Relaxed structures from a DFT study of these cases:
- an O vacancy with 2 N in place of 2 O beside it near the interface of amorphous SiO2 on amorphous InGaZnO4 (model 2)
- an O vacancy near the interface of amorphous SiO2 on amorphous InGaZnO4 (model 2)

They can include metastable forms and reference structures, such as a clean host or a free molecule. Learned potentials proposed many of the starting structures, and made any amorphous part.

A periodic cell (Ga20In20N2O147Si35Zn20, charge +4), relaxed in r2SCAN:
244
Lattice="11 0 0 0 11 0 0 0 26.7144" pbc="T T T"
O 4.671 3.296 0.004
O 1.28 6.969 0.022
In 10.919 8.636 0.209
O 3.311 8.991 0.205
Zn 8.811 1.153 0.283
O 6.862 1.673 0.306
Zn 10.501 3.421 0.519
O 6.44 9.782 0.523
O 7.154 4.212 0.612
O 6.584 7.28 0.911
Zn 5.613 0.472 1.05
Ga 2.381 10.488 1.256
Zn 0.262 5.982 1.433
N 9.562 7.201 1.37
Zn 2.862 7.643 1.536
Zn 2.302 2.734 1.619
N 9.015 10.537 1.613
O 3.907 6.032 1.674
O 9.297 2.405 1.769
O 0.751 4.092 1.936
O 1.037 9.247 1.885
O 4.087 10.947 1.924
In 7.606 8.975 2.134
O 1.646 1.006 2.249
Zn 10.829 1.499 2.508
O 9.874 10.671 2.486
In 7.703 3.468 2.616
In 5.676 6.372 2.58
O 1.43 6.728 2.851
O 3.195 3.279 3.189
O 9.233 4.91 3.163
O 6.438 1.916 3.283
Ga 9.238 6.782 3.262
In 2.856 5.298 3.353
O 3.261 8.669 3.37
O 6.303 4.68 3.546
O 7.431 7.466 3.549
Ga 4.467 10.061 3.607
O 6.476 10.159 3.572
Ga 1.179 8.445 3.715
Zn 4.722 2.477 3.949
In 10.945 4.11 4.045
Zn 1.998 1.075 4.279
O 0.181 2.076 4.374
O 3.925 0.626 4.503
Ga 7.012 0.7 4.543
O 4.426 6.288 4.457
O 10.417 7.523 4.461
O 0.886 10.17 4.646
O 8.695 1.285 5.029
Zn 10.301 0.264 5.11
O 1.625 4.812 5.189
Ga 5.725 5.056 5.295
Zn 6.779 8.463 5.284
Ga 3.695 7.72 5.491
O 1.824 7.88 5.539
O 4.892 9.155 5.461
O 4.592 3.605 5.708
O 9.723 4.97 5.948
O 6.611 6.566 6.104
O 8.19 9.498 6.145
O 6.222 0.855 6.245
Ga 2.771 3.675 6.217
O 7.258 3.976 6.235
In 0.264 6.491 6.217
O 2.387 1.835 6.304
In 9.148 2.848 6.44
In 4.207 0.183 6.531
Ga 1.137 9.593 6.477
Ga 8.03 5.594 6.834
O 10.975 0.078 6.945
O 3.947 6.743 7.073
Zn 6.198 2.652 7.257
O 2.732 9.921 7.306
Zn 7.641 0.01 7.452
Ga 0.953 1.502 7.513
O 10.908 3.01 7.519
O 0.005 8.426 7.46
Ga 9.135 8.685 7.495
O 8.979 6.852 7.801
O 8.049 1.906 8.024
O 2.784 4.146 7.986
Zn 5.667 7.029 7.971
O 0.997 6.074 8.206
Ga 2.918 6.023 8.411
O 4.528 0.637 8.579
O 6.971 5.621 8.719
O 8.383 9.752 8.825
Zn 3.418 2.524 8.896
Zn 0.215 4.393 8.899
O 5.562 8.715 8.854
O 5.52 3.094 8.975
O 1.753 1.451 9.143
In 3.688 9.649 9.168
Ga 0.651 7.834 9.286
Ga 8.718 6.11 9.627
O 2.561 7.715 9.554
Ga 8.603 2.535 9.715
O 9.311 4.297 9.666
O 4.283 5.866 9.733
Ga 5.739 4.702 9.841
O 9.994 1.393 10.051
O 0.443 9.537 10.106
Zn 9.738 10.465 10.108
O 10.299 7.019 10.211
In 6.919 8.874 10.436
In 5.353 1.382 10.461
Ga 0.678 1.904 10.547
O 3.755 2.667 10.833
O 0.97 3.782 10.803
O 7.869 7.022 11.02
O 3.491 10.516 11.032
O 7.398 2.069 11.054
Ga 3.726 7.045 11.181
O 6.057 10.619 11.3
O 6.076 4.703 11.626
O 8.648 9.673 11.59
Ga 2.739 3.865 11.665
In 1.582 10.077 11.748
O 5.357 7.878 11.823
O 0.905 1.063 12.121
Zn 10.844 4.604 12.229
O 3.067 5.609 12.198
In 9.667 7.882 12.182
O 2.761 8.222 12.321
In 7.527 0.283 12.588
Zn 7.04 3.346 12.629
In 6.741 6.344 12.749
In 4.371 9.631 12.816
O 10.861 6.327 12.853
Zn 1.48 7.136 13.322
O 0.335 9.024 13.299
O 2.449 3.429 13.41
O 6.146 1.888 13.467
O 8.143 4.698 13.515
O 10.365 3.396 13.688
O 8.998 0.748 13.836
O 8.201 7.525 13.752
O 2.44 10.489 13.798
In 0.949 1.988 13.968
O 5.695 10.523 14.118
In 3.427 5.026 14.3
O 5.259 6.175 14.324
Si 1.139 9.835 14.497
Si 9.18 4.065 14.63
Si 5.609 1.033 14.759
O 0.155 0.046 14.995
O 2.182 6.487 15.129
Si 9.501 10.976 15.139
O 4.129 1.492 15.233
O 8.943 9.481 15.234
Si 8.184 8.069 15.291
O 8.285 3.01 15.454
O 4.045 8.221 15.54
Si 5.303 7.19 15.634
O 6.609 8.097 15.68
O 1.652 2.448 15.773
O 9.868 5 15.771
O 1.456 8.899 15.757
O 6.581 1.167 16.05
Si 2.562 7.773 16.087
Si 3.172 2.374 16.191
O 3.894 3.94 16.156
O 9.158 0.752 16.501
Si 7.973 1.849 16.533
O 8.886 7.228 16.452
O 5.086 6.188 16.883
Si 9.39 5.838 17.089
Si 4.641 4.737 17.436
O 3.178 1.934 17.727
O 2.632 7.59 17.665
O 5.894 3.893 17.921
O 8.203 5.075 17.875
O 7.963 2.426 18.033
O 10.522 6.182 18.187
O 0.764 0.745 18.455
Si 7.395 3.847 18.54
O 3.582 4.869 18.62
Si 2.019 1.753 18.842
O 1.362 3.152 19.315
Si 2.583 7.942 19.252
O 9.863 9.765 19.317
Si 10.86 0.038 19.617
O 3.002 9.465 19.576
Si 10.843 6.557 19.739
O 1.111 7.55 19.763
O 2.888 1.094 20.042
Si 3.761 5.437 20.142
O 3.622 7.031 20.068
O 7.411 3.911 20.154
O 9.916 1.132 20.385
O 0.118 5.16 20.537
O 9.682 7.418 20.502
Si 2.551 10.626 20.618
Si 1.233 3.989 20.693
O 5.229 5.184 20.68
Si 9.271 8.979 20.65
O 0.95 10.523 20.718
O 2.646 4.707 21.047
O 7.673 9.021 21.022
Si 6.489 4.485 21.356
Si 9.346 0.588 21.805
O 7.719 0.537 21.891
O 0.938 2.921 21.888
O 9.78 9.977 21.896
O 3.174 10.561 22.089
O 7.263 5.599 22.228
Si 7.195 10.019 22.232
O 5.927 3.295 22.302
O 5.612 9.844 22.417
O 9.965 1.504 22.985
Si 4.401 10.655 23.102
Si 0.376 2.256 23.227
O 4.992 1.114 23.471
O 9.441 4.929 23.462
Si 8.151 5.928 23.518
O 8.855 7.412 23.498
Si 5.342 2.668 23.64
O 7.813 9.78 23.747
O 1.292 1.214 24.106
O 3.926 3.322 24.184
O 0.739 6.006 24.343
O 0.306 3.427 24.354
Si 10.617 4.855 24.525
Si 8.779 8.711 24.451
O 3.849 10.04 24.506
O 2.851 7.518 24.73
O 6.438 2.969 24.83
O 7.377 5.726 24.909
O 10.147 9.218 25.147
Si 1.938 6.357 25.36
O 5.263 8.091 25.389
Si 3.747 8.703 25.381
Si 1.133 1.237 25.718
Si 3.402 3.545 25.679
O 2.723 4.998 25.811
O 7.921 8.23 25.794
O 10.087 4.916 26.102
O 10.662 1.676 26.338
O 2.272 2.438 26.288
Si 6.298 3.12 26.428
Si 6.431 8.394 26.399
O 1.504 10.833 26.379
In 8.286 6.037 26.697

A periodic cell (Ga20In20N2O147Si35Zn20, charge +3, net moment 1 μB), relaxed in r2SCAN:
244
Lattice="11 0 0 0 11 0 0 0 26.7144" pbc="T T T"
O 4.557 3.337 0.016
O 1.243 7.116 0.047
O 3.275 9.216 0.059
In 10.772 8.83 0.244
O 6.707 1.706 0.291
Zn 8.694 1.196 0.446
O 6.274 9.816 0.38
O 7.081 4.255 0.53
Zn 5.317 0.445 0.585
Zn 10.345 3.451 0.647
O 6.526 7.327 0.853
N 9.551 7.263 1.238
Zn 0.207 6.065 1.359
Zn 2.876 7.873 1.37
N 9.084 10.494 1.438
Ga 2.16 10.697 1.402
O 3.65 6.165 1.699
O 3.888 0.316 1.779
Zn 2.066 2.751 1.799
O 9.123 2.514 1.895
O 0.659 4.18 1.922
O 1.307 9.109 2.019
In 7.513 9.216 2.02
O 1.343 1.076 2.512
In 7.559 3.742 2.596
In 5.4 6.842 2.604
O 9.773 10.709 2.566
O 4.189 8.614 2.869
Zn 10.382 1.528 3.045
O 9.061 5.159 3.111
Ga 9.097 7.013 3.094
O 0.941 6.527 3.217
O 3.104 3.362 3.274
Ga 4.584 10.311 3.281
O 6.142 5.025 3.393
In 2.749 5.408 3.377
O 6.46 10.441 3.423
O 6.453 2.247 3.543
O 7.331 7.726 3.484
Ga 0.89 8.434 3.756
Zn 4.62 2.492 3.929
In 10.883 4.512 3.984
O 10.059 8.226 4.133
Zn 1.82 1.029 4.447
O 3.89 0.561 4.477
Ga 7.056 0.836 4.502
O 10.884 2.542 4.621
O 4.277 6.406 4.556
Zn 9.666 10.036 4.79
O 0.775 10.196 4.754
O 8.834 0.792 4.896
Ga 5.598 5.195 5.144
O 1.775 4.883 5.308
Zn 6.8 8.367 5.309
O 1.911 7.929 5.37
O 10.015 5.622 5.613
O 4.751 3.653 5.726
Ga 3.741 7.79 5.722
O 5.025 9.102 5.672
O 6.726 6.372 6.089
O 2.402 1.879 6.236
Ga 2.908 3.698 6.183
O 7.919 3.75 6.193
O 8.3 9.299 6.2
O 6.349 0.847 6.254
In 9.533 2.265 6.303
In 0.702 6.494 6.341
In 4.362 0.05 6.475
Ga 8.372 5.505 6.46
Ga 1.025 9.854 6.6
O 10.952 0.322 7.068
Zn 6.56 2.732 7.22
O 4.009 6.736 7.222
O 2.748 9.853 7.25
O 0.068 8.411 7.448
Zn 7.694 10.895 7.464
Ga 1.071 1.674 7.569
O 10.948 3.143 7.612
Ga 9.174 8.462 7.616
O 8.887 6.655 7.852
O 8.228 1.744 8.047
O 2.898 4.099 7.974
Zn 5.832 6.844 8.034
O 1.105 6.054 8.364
O 4.6 0.494 8.548
Ga 3.013 5.924 8.529
Zn 3.587 2.502 8.849
O 8.429 9.635 8.847
O 5.653 2.974 8.898
O 5.626 8.568 8.893
Zn 0.223 4.41 9.039
O 6.896 5.486 8.972
In 3.754 9.56 9.139
O 1.906 1.478 9.167
Ga 0.72 7.812 9.352
O 2.638 7.702 9.633
Ga 8.686 2.451 9.731
Ga 8.633 5.996 9.667
O 4.225 5.695 9.907
O 9.392 4.245 10.02
Ga 5.673 4.498 9.991
O 10.084 1.337 10.127
O 10.234 7.081 10.129
O 0.529 9.54 10.08
Zn 9.79 10.41 10.097
In 5.402 1.267 10.417
In 6.957 8.792 10.477
Ga 0.778 1.859 10.554
O 3.987 2.815 10.778
O 1.047 3.729 10.836
O 3.566 10.471 11.018
O 7.439 2.002 11.057
O 7.911 6.963 11.108
Ga 3.759 7.001 11.252
O 6.109 10.546 11.333
O 8.7 9.634 11.594
Ga 2.798 3.837 11.672
In 1.656 10.02 11.749
O 6.038 4.619 11.78
O 5.391 7.816 11.879
O 1.031 1.018 12.12
Zn 10.57 4.519 12.055
In 9.697 7.837 12.191
O 3.017 5.592 12.282
O 2.794 8.187 12.37
In 7.593 0.243 12.585
Zn 7.079 3.27 12.67
O 10.879 6.233 12.728
In 6.79 6.281 12.8
In 4.419 9.588 12.835
Zn 1.508 6.977 13.273
O 0.366 8.975 13.275
O 2.667 3.28 13.403
O 6.215 1.803 13.505
O 8.242 4.628 13.497
O 10.447 3.357 13.683
O 8.253 7.474 13.802
O 2.489 10.434 13.809
O 9.048 0.688 13.858
In 1.045 1.965 13.946
O 5.733 10.446 14.162
In 3.51 4.95 14.305
O 5.326 6.119 14.375
Si 1.177 9.769 14.478
Si 9.262 4.003 14.638
Si 5.67 0.955 14.795
O 0.216 10.991 14.994
O 2.222 6.399 15.112
Si 9.567 10.926 15.159
O 4.197 1.423 15.286
Si 8.227 8.027 15.334
O 9.001 9.433 15.289
O 8.343 2.96 15.462
O 4.076 8.152 15.555
Si 5.35 7.148 15.671
O 6.649 8.069 15.721
O 1.476 8.813 15.728
O 1.713 2.431 15.761
O 9.911 4.948 15.795
O 6.654 1.095 16.077
Si 2.583 7.691 16.061
Si 3.229 2.34 16.195
O 3.967 3.896 16.159
O 9.237 0.72 16.517
Si 8.037 1.8 16.547
O 8.909 7.167 16.495
O 5.151 6.149 16.926
Si 9.417 5.772 17.119
Si 4.684 4.695 17.452
O 2.628 7.51 17.642
O 3.199 1.946 17.741
O 5.919 3.829 17.947
O 8.231 5.008 17.91
O 8.004 2.373 18.049
O 10.548 6.108 18.218
O 0.768 0.765 18.401
Si 7.417 3.781 18.574
O 3.587 4.841 18.601
Si 2.016 1.763 18.829
Si 2.58 7.918 19.212
O 9.841 9.775 19.249
O 1.364 3.154 19.332
Si 10.853 0.037 19.545
O 3.012 9.448 19.489
O 1.109 7.557 19.741
Si 10.86 6.54 19.758
O 2.872 1.075 20.019
Si 3.78 5.429 20.113
O 3.604 7.019 20.054
O 7.4 3.827 20.19
O 9.948 1.149 20.329
O 9.689 7.427 20.474
Si 2.536 10.59 20.544
O 0.171 5.168 20.591
O 5.284 5.232 20.569
Si 9.272 8.992 20.598
O 0.939 10.467 20.617
Si 1.272 3.973 20.727
O 7.671 9.049 20.945
O 2.706 4.674 21.047
Si 6.462 4.49 21.345
Si 9.361 0.614 21.747
O 7.734 0.575 21.798
O 9.781 10 21.833
O 1.001 2.89 21.913
O 3.129 10.508 22.021
Si 7.194 10.063 22.144
O 7.261 5.596 22.189
O 5.752 3.398 22.306
O 5.604 9.931 22.282
O 9.964 1.536 22.927
Si 4.378 10.691 22.995
Si 0.37 2.267 23.252
O 4.891 1.175 23.361
O 8.807 7.442 23.436
O 9.398 4.941 23.477
Si 8.121 5.955 23.494
Si 5.18 2.728 23.634
O 7.786 9.812 23.656
O 1.188 1.204 24.211
O 3.749 3.298 24.232
O 0.31 3.478 24.327
O 0.636 6.069 24.4
Si 8.744 8.746 24.391
O 3.871 10.066 24.397
Si 10.561 4.87 24.561
O 2.77 7.555 24.704
O 6.284 3.013 24.81
O 7.318 5.785 24.868
O 10.12 9.229 25.064
O 5.183 8.06 25.313
Si 3.699 8.752 25.295
Si 1.85 6.43 25.394
Si 3.251 3.563 25.742
O 7.852 8.298 25.719
Si 0.93 1.306 25.813
O 2.594 5.034 25.84
O 10.011 4.905 26.119
O 10.465 1.811 26.316
Si 6.355 8.389 26.315
O 2.135 2.44 26.388
Si 6.184 3.163 26.416
O 1.169 10.89 26.577
In 8.225 6.086 26.663

A periodic cell (Ga20In20N2O147Si35Zn20, charge +4, net moment 2 μB), relaxed in HSE06:
244
Lattice="11 0 0 0 11 0 0 0 26.7144" pbc="T T T"
O 1.243 6.979 0.026
Zn 8.783 1.229 0.188
O 3.329 9.012 0.189
O 6.837 1.644 0.271
In 10.863 8.66 0.265
Zn 10.499 3.419 0.516
O 6.5 9.74 0.546
O 7.158 4.175 0.592
O 6.561 7.239 0.885
Zn 5.642 0.413 1.082
Ga 2.38 10.492 1.247
Zn 0.257 5.987 1.44
N 9.475 7.252 1.404
Zn 2.819 7.673 1.527
N 9.234 10.432 1.454
Zn 2.271 2.722 1.64
O 9.265 2.382 1.738
O 3.888 6.082 1.694
O 0.719 4.074 1.942
O 1.119 9.181 1.868
O 4.083 10.924 1.938
In 7.685 8.913 2.085
O 1.599 0.989 2.256
Zn 10.785 1.518 2.543
In 7.7 3.47 2.606
In 5.659 6.385 2.58
O 9.732 10.687 2.55
O 1.389 6.691 2.891
O 3.219 3.308 3.156
O 9.251 4.887 3.169
O 6.445 1.938 3.299
Ga 9.225 6.751 3.298
In 2.863 5.31 3.353
O 3.277 8.641 3.432
O 6.338 4.715 3.528
O 7.426 7.469 3.54
O 6.533 10.169 3.501
Ga 4.488 10.047 3.616
Ga 1.186 8.431 3.727
Zn 4.705 2.46 3.953
In 10.964 4.117 4.062
Zn 1.971 1.022 4.285
O 0.167 2.086 4.383
O 3.916 0.611 4.505
Ga 7.034 0.696 4.523
O 4.434 6.274 4.458
O 10.402 7.508 4.481
O 0.873 10.155 4.652
O 8.693 1.293 5.074
Zn 10.289 0.257 5.157
O 1.636 4.805 5.184
Ga 5.745 5.055 5.277
Zn 6.811 8.462 5.271
O 4.931 9.161 5.433
Ga 3.702 7.738 5.453
O 1.819 7.878 5.547
O 4.605 3.611 5.691
O 9.728 4.974 5.957
O 6.617 6.564 6.097
O 8.215 9.498 6.146
O 6.224 0.849 6.225
Ga 2.789 3.682 6.209
O 7.267 3.987 6.242
In 0.264 6.495 6.225
O 2.394 1.848 6.303
In 4.218 0.193 6.528
In 9.143 2.864 6.452
Ga 1.154 9.584 6.485
Ga 8.026 5.604 6.845
O 0.018 0.076 6.959
O 3.939 6.787 7.061
Zn 6.207 2.653 7.252
O 2.762 9.919 7.292
Zn 7.657 0.018 7.435
Ga 0.965 1.521 7.512
O 10.896 3.006 7.524
O 0.011 8.43 7.471
Ga 9.142 8.687 7.506
O 8.973 6.86 7.804
O 8.052 1.914 8.028
O 2.81 4.168 7.969
Zn 5.657 7.042 7.963
O 0.997 6.074 8.201
Ga 2.92 6.046 8.394
O 4.529 0.647 8.572
O 6.967 5.638 8.717
O 8.384 9.758 8.821
Zn 3.413 2.551 8.91
Zn 0.201 4.401 8.903
O 5.563 8.72 8.868
O 5.527 3.11 8.972
O 1.747 1.487 9.147
In 3.699 9.65 9.16
Ga 0.648 7.841 9.295
O 2.553 7.72 9.549
O 9.296 4.305 9.649
Ga 8.71 6.12 9.629
Ga 8.605 2.541 9.717
O 4.284 5.884 9.721
Ga 5.737 4.72 9.835
O 9.988 1.4 10.075
O 0.432 9.534 10.13
Zn 9.728 10.465 10.117
O 10.282 7.035 10.202
In 5.375 1.402 10.428
In 6.909 8.882 10.442
Ga 0.673 1.908 10.559
O 3.78 2.675 10.843
O 0.97 3.78 10.822
O 7.86 7.032 11.022
O 3.474 10.484 11.02
O 7.395 2.076 11.05
Ga 3.723 7.044 11.182
O 6.052 10.641 11.277
O 6.103 4.721 11.615
O 8.625 9.668 11.592
Ga 2.743 3.856 11.673
O 5.351 7.885 11.824
In 1.577 10.076 11.753
O 0.918 1.067 12.129
O 3.104 5.593 12.195
In 9.65 7.881 12.175
Zn 10.862 4.595 12.281
O 2.758 8.215 12.322
In 7.503 0.282 12.586
Zn 7.027 3.349 12.631
O 10.861 6.343 12.822
In 6.734 6.351 12.75
In 4.357 9.63 12.794
Zn 1.46 7.162 13.337
O 0.335 9.026 13.301
O 2.421 3.456 13.418
O 6.158 1.881 13.478
O 8.129 4.675 13.556
O 10.352 3.37 13.707
O 8.198 7.513 13.753
O 2.431 10.486 13.793
O 8.957 0.681 13.861
In 0.952 1.985 13.975
O 5.663 10.524 14.094
In 3.422 5.039 14.299
O 5.256 6.178 14.326
Si 1.134 9.839 14.496
Si 9.167 4.032 14.654
Si 5.603 1.023 14.756
O 0.143 0.042 14.994
O 2.185 6.497 15.121
O 4.136 1.507 15.235
Si 9.493 10.933 15.157
Si 8.183 8.038 15.298
O 8.989 9.421 15.272
O 8.293 2.967 15.483
O 4.049 8.217 15.547
Si 5.305 7.19 15.634
O 6.605 8.104 15.668
O 1.662 2.434 15.769
O 9.869 4.961 15.789
O 1.463 8.903 15.751
O 6.573 1.125 16.047
Si 2.566 7.777 16.081
Si 3.178 2.383 16.193
O 3.888 3.951 16.154
O 9.139 0.702 16.518
Si 7.959 1.801 16.546
O 8.831 7.16 16.457
O 5.101 6.185 16.879
Si 9.385 5.797 17.103
Si 4.649 4.739 17.431
O 3.181 1.954 17.729
O 2.63 7.581 17.655
O 5.899 3.888 17.904
O 8.234 5.011 17.911
O 7.927 2.372 18.046
O 10.517 6.186 18.183
O 0.77 0.766 18.455
Si 7.385 3.803 18.549
O 3.601 4.88 18.621
Si 2.026 1.766 18.845
Si 2.585 7.946 19.235
O 1.374 3.16 19.332
O 9.866 9.788 19.304
O 3.004 9.47 19.538
Si 10.868 0.051 19.61
Si 10.846 6.571 19.728
O 1.115 7.558 19.744
O 2.898 1.093 20.031
Si 3.769 5.454 20.138
O 3.622 7.045 20.06
O 7.377 3.868 20.16
O 9.931 1.145 20.383
O 0.128 5.179 20.529
O 9.691 7.441 20.484
Si 9.28 8.998 20.633
Si 2.561 10.621 20.59
Si 1.242 4.012 20.698
O 5.236 5.21 20.68
O 0.963 10.523 20.697
O 2.654 4.728 21.042
O 7.686 9.041 21.013
Si 6.472 4.474 21.355
Si 9.361 0.598 21.798
O 7.738 0.546 21.898
O 0.94 2.964 21.904
O 9.793 9.991 21.876
O 3.199 10.532 22.05
O 7.267 5.568 22.226
Si 7.223 10.027 22.236
O 5.88 3.3 22.298
O 5.643 9.857 22.431
O 9.977 1.516 22.976
Si 4.403 10.649 23.082
Si 0.376 2.281 23.229
O 4.954 1.12 23.456
O 9.436 4.928 23.477
Si 8.143 5.916 23.516
O 8.838 7.399 23.485
Si 5.306 2.668 23.634
O 7.854 9.78 23.742
O 1.296 1.242 24.102
O 3.903 3.329 24.191
O 0.288 3.435 24.372
O 0.733 6.008 24.353
Si 8.79 8.687 24.447
Si 10.609 4.866 24.54
O 3.837 10.032 24.473
O 2.842 7.519 24.744
O 6.412 2.955 24.818
O 7.372 5.716 24.906
O 10.153 9.158 25.159
Si 1.921 6.371 25.375
O 5.262 8.116 25.377
Si 3.741 8.712 25.369
Si 1.133 1.262 25.711
Si 3.389 3.563 25.685
O 2.718 5.017 25.822
O 7.913 8.204 25.777
O 10.077 4.936 26.119
O 10.647 1.681 26.311
O 2.253 2.466 26.294
Si 6.277 3.103 26.413
Si 6.43 8.366 26.391
O 1.517 10.873 26.381
O 4.662 3.303 26.711
In 8.263 6.027 26.693

A periodic cell (Ga20In20N2O147Si35Zn20, charge +3, net moment 1 μB), relaxed in HSE06:
244
Lattice="11 0 0 0 11 0 0 0 26.7144" pbc="T T T"
O 3.392 8.955 0.181
O 6.837 1.587 0.305
In 10.756 8.569 0.343
Zn 8.825 1.005 0.351
Zn 10.486 3.333 0.408
O 7.209 4.122 0.606
O 6.389 9.658 0.565
O 6.65 7.162 0.882
Zn 5.567 0.369 0.96
Ga 2.408 10.433 1.198
Zn 0.33 5.906 1.369
N 9.611 6.974 1.375
Zn 2.796 7.613 1.472
N 9.107 10.364 1.52
Zn 2.312 2.677 1.571
O 9.313 2.39 1.723
O 3.952 6.09 1.697
O 0.767 4.019 1.796
O 1.138 9.131 1.836
O 4.09 10.881 1.942
O 1.65 0.947 2.171
In 7.612 9.077 2.195
Zn 10.788 1.309 2.442
In 7.755 3.453 2.641
In 5.721 6.414 2.58
O 9.759 10.655 2.633
O 1.442 6.649 2.867
O 3.182 3.311 3.127
Ga 9.256 6.697 3.255
O 6.44 1.989 3.351
O 9.291 4.804 3.41
In 2.941 5.323 3.36
O 6.39 4.748 3.529
O 7.474 7.512 3.523
O 3.272 8.641 3.494
Ga 4.468 10.063 3.646
O 6.475 10.21 3.628
Ga 1.182 8.399 3.71
In 0.13 3.961 3.827
Zn 4.674 2.479 3.946
Zn 1.953 0.919 4.199
O 0.222 1.977 4.298
O 10.427 7.484 4.433
O 3.879 0.634 4.504
O 4.463 6.303 4.47
Ga 7.016 0.765 4.582
O 0.866 10.129 4.637
Zn 10.248 0.272 5.111
O 8.674 1.388 5.125
O 1.576 4.766 5.162
Ga 5.77 5.077 5.276
Zn 6.798 8.521 5.306
Ga 3.686 7.764 5.449
O 4.898 9.198 5.5
O 1.794 7.857 5.56
O 4.557 3.655 5.654
O 6.58 6.643 6.126
O 8.203 9.598 6.15
Ga 2.758 3.679 6.207
In 0.247 6.468 6.174
O 6.174 0.917 6.264
O 7.179 4.073 6.268
O 9.607 5.118 6.317
O 2.406 1.848 6.368
In 9.104 3.008 6.444
In 4.162 0.227 6.538
Ga 1.112 9.572 6.467
O 10.976 0.072 6.93
Ga 7.937 5.704 6.987
O 3.9 6.815 7.076
Zn 6.16 2.718 7.255
O 2.702 9.941 7.3
Zn 7.654 0.141 7.434
Ga 0.928 1.507 7.502
O 10.879 3.008 7.506
O 10.953 8.433 7.469
Ga 9.108 8.808 7.538
O 8.032 2.034 8.034
O 2.768 4.193 7.961
Zn 5.621 7.078 7.957
O 8.723 7.078 7.99
O 0.961 6.107 8.2
Ga 2.877 6.065 8.392
O 4.481 0.641 8.591
Zn 0.146 4.431 8.845
O 6.901 5.62 8.766
O 8.342 9.904 8.841
Zn 3.347 2.568 8.906
O 5.52 8.723 8.909
O 5.454 3.115 8.979
O 1.691 1.492 9.156
In 3.652 9.66 9.153
Ga 0.604 7.859 9.287
O 2.514 7.753 9.561
Ga 8.569 2.603 9.732
O 9.287 4.364 9.729
Ga 8.684 6.181 9.685
O 4.201 5.876 9.754
Ga 5.658 4.718 9.857
O 9.943 1.461 10.122
O 0.392 9.561 10.132
Zn 9.709 10.526 10.134
O 10.293 7.037 10.266
In 5.312 1.406 10.425
In 6.896 8.93 10.434
Ga 0.642 1.949 10.568
O 3.731 2.703 10.844
O 0.948 3.814 10.831
O 3.452 10.508 11.023
O 7.345 2.114 11.05
O 7.834 7.087 11.063
Ga 3.677 7.073 11.184
O 6.026 10.668 11.298
O 6.036 4.754 11.64
O 8.608 9.704 11.603
Ga 2.707 3.892 11.683
In 1.552 10.102 11.747
O 5.311 7.905 11.837
O 0.902 1.095 12.134
Zn 10.776 4.657 12.199
O 3.038 5.635 12.224
In 9.633 7.923 12.208
O 2.72 8.246 12.327
In 7.498 0.334 12.569
Zn 6.984 3.384 12.628
In 6.696 6.392 12.754
In 4.341 9.659 12.789
O 10.805 6.36 12.887
Zn 1.44 7.156 13.324
O 0.313 9.056 13.307
O 2.46 3.454 13.435
O 6.156 1.899 13.488
O 8.108 4.705 13.54
O 10.342 3.414 13.675
O 8.162 7.546 13.774
O 2.423 10.505 13.794
O 8.954 0.708 13.854
In 0.939 2.034 13.968
O 5.65 10.537 14.107
In 3.414 5.062 14.307
O 5.246 6.202 14.351
Si 1.127 9.862 14.497
Si 9.16 4.066 14.627
Si 5.6 1.035 14.758
O 0.139 0.066 14.996
O 2.175 6.516 15.13
Si 9.489 10.961 15.15
O 4.13 1.521 15.223
Si 8.168 8.069 15.316
O 8.968 9.456 15.279
O 8.291 2.998 15.464
O 4.039 8.239 15.571
Si 5.293 7.212 15.66
O 6.598 8.119 15.719
O 1.653 2.451 15.775
O 9.861 4.99 15.769
O 1.455 8.926 15.755
O 6.57 1.156 16.051
Si 2.551 7.796 16.088
Si 3.174 2.392 16.182
O 3.886 3.96 16.16
O 9.14 0.735 16.509
Si 7.962 1.835 16.53
O 8.851 7.199 16.463
O 5.08 6.202 16.9
Si 9.399 5.825 17.088
Si 4.65 4.742 17.434
O 3.204 1.927 17.709
O 2.612 7.588 17.663
O 5.917 3.909 17.891
O 8.245 5.049 17.903
O 7.947 2.407 18.032
O 10.547 6.191 18.16
O 0.812 0.724 18.449
Si 7.403 3.834 18.537
O 3.613 4.853 18.635
Si 2.061 1.733 18.833
Si 2.604 7.924 19.249
O 1.407 3.132 19.3
O 9.925 9.741 19.296
Si 10.907 0.019 19.608
O 3.024 9.445 19.564
Si 10.867 6.537 19.718
O 1.147 7.51 19.777
O 2.942 1.07 20.019
O 3.663 7.023 20.047
O 7.402 3.896 20.145
Si 3.779 5.429 20.151
O 9.948 1.108 20.354
O 0.122 5.126 20.489
O 9.713 7.403 20.476
Si 9.316 8.963 20.625
Si 2.599 10.611 20.609
Si 1.25 3.974 20.669
O 5.227 5.157 20.722
O 0.999 10.526 20.715
O 2.64 4.723 21.036
O 7.723 9.01 20.998
Si 6.508 4.469 21.367
Si 9.39 0.567 21.779
O 7.77 0.513 21.872
O 0.962 2.903 21.851
O 9.829 9.962 21.859
O 3.245 10.53 22.065
O 7.29 5.59 22.211
Si 7.265 9.994 22.228
O 5.99 3.267 22.312
O 5.684 9.826 22.402
O 10.011 1.48 22.95
Si 4.466 10.623 23.086
Si 0.416 2.236 23.195
O 5.026 1.093 23.45
O 9.485 4.929 23.401
Si 8.188 5.91 23.498
O 8.871 7.396 23.487
Si 5.392 2.639 23.644
O 7.899 9.764 23.731
O 1.351 1.214 24.056
O 3.989 3.319 24.164
O 0.328 3.407 24.307
O 0.782 5.976 24.305
Si 10.649 4.838 24.476
Si 8.82 8.674 24.47
O 3.944 9.99 24.48
O 2.877 7.512 24.692
O 6.483 2.905 24.838
O 7.427 5.684 24.885
O 10.188 9.119 25.189
Si 1.96 6.361 25.331
O 5.303 8.011 25.381
Si 3.804 8.659 25.361
Si 1.21 1.229 25.674
Si 3.452 3.562 25.652
O 2.787 5.018 25.768
O 7.942 8.206 25.794
O 10.105 4.865 26.032
O 2.314 2.465 26.232
O 10.734 1.594 26.303
O 1.689 10.856 26.291
Si 6.329 3.048 26.437
Si 6.456 8.29 26.417
O 4.708 3.291 26.696
In 8.31 5.944 26.684
O 1.293 6.959 26.698
